Relaxed crystal structures

Co2Se2BrCl (Pmm2), relaxed in r2SCAN+rVV10:
{"group": "Pmm2", "cell": {"a": 3.422, "b": 4.715, "c": 7.398}, "sites": [["Co", "1a", 0, 0, 0], ["Co", "1d", 0.5, 0.5, 0.28], ["Se", "1b", 0, 0.5, 0.0654], ["Se", "1c", 0.5, 0, 0.2142], ["Br", "1b", 0, 0.5, 0.5055], ["Cl", "1c", 0.5, 0, 0.7947]]}

Cs2Co2Se2Cl (I4/mmm), relaxed in r2SCAN+rVV10:
{"group": "I4/mmm", "cell": {"a": 3.905, "c": 23.573}, "sites": [["Cl", "2a", 0, 0, 0], ["Cs", "4e", 0, 0, 0.4112], ["Se", "4e", 0, 0, 0.1866], ["Co", "4d", 0, 0.5, 0.25]]}

Cs2Co2Te2Cl (I4/mmm), relaxed in r2SCAN+rVV10:
{"group": "I4/mmm", "cell": {"a": 4.059, "c": 24.647}, "sites": [["Cl", "2a", 0, 0, 0], ["Cs", "4e", 0, 0, 0.4175], ["Te", "4e", 0, 0, 0.1839], ["Co", "4d", 0, 0.5, 0.25]]}

LiCoSeCl (P4/nmm), relaxed in r2SCAN+rVV10:
{"group": "P4/nmm", "origin": 1, "cell": {"a": 3.608, "c": 11.078}, "sites": [["Co", "2a", 0, 0, 0], ["Se", "2c", 0, 0.5, 0.1331], ["Li", "2c", 0, 0.5, 0.3995], ["Cl", "2c", 0, 0.5, 0.6192]]}

NaCoSeCl (P4/nmm), relaxed in r2SCAN+rVV10:
{"group": "P4/nmm", "origin": 1, "cell": {"a": 3.788, "c": 11.637}, "sites": [["Co", "2a", 0, 0, 0], ["Se", "2c", 0, 0.5, 0.1206], ["Na", "2c", 0, 0.5, 0.3888], ["Cl", "2c", 0, 0.5, 0.628]]}

Cs2Co2S2Cl (I4/mmm), relaxed in r2SCAN+rVV10:
{"group": "I4/mmm", "cell": {"a": 3.82, "c": 22.885}, "sites": [["Cl", "2a", 0, 0, 0], ["Cs", "4e", 0, 0, 0.4069], ["S", "4e", 0, 0, 0.1913], ["Co", "4d", 0, 0.5, 0.25]]}

Cs3Co4Se4Cl2 (I4/mmm), relaxed in r2SCAN+rVV10:
{"group": "I4/mmm", "cell": {"a": 3.871, "c": 43.341}, "sites": [["Cs", "2a", 0, 0, 0], ["Cl", "4e", 0, 0, 0.4512], ["Cs", "4e", 0, 0, 0.0975], ["Se", "4e", 0, 0, 0.3492], ["Co", "8g", 0, 0.5, 0.1865], ["Se", "4e", 0, 0, 0.2191]]}

Na3Co2S2Cl3 (I4/mmm), relaxed in r2SCAN+rVV10:
{"group": "I4/mmm", "cell": {"a": 3.752, "c": 27.497}, "sites": [["Cl", "2a", 0, 0, 0], ["Na", "2b", 0, 0, 0.5], ["Na", "4e", 0, 0, 0.1004], ["Cl", "4e", 0, 0, 0.395], ["S", "4e", 0, 0, 0.2098], ["Co", "4d", 0, 0.5, 0.25]]}

KCoTeCl (P4/nmm), relaxed in r2SCAN+rVV10:
{"group": "P4/nmm", "origin": 1, "cell": {"a": 4.227, "c": 13.204}, "sites": [["Co", "2a", 0, 0, 0], ["Te", "2c", 0, 0.5, 0.1148], ["K", "2c", 0, 0.5, 0.3884], ["Cl", "2c", 0, 0.5, 0.6255]]}
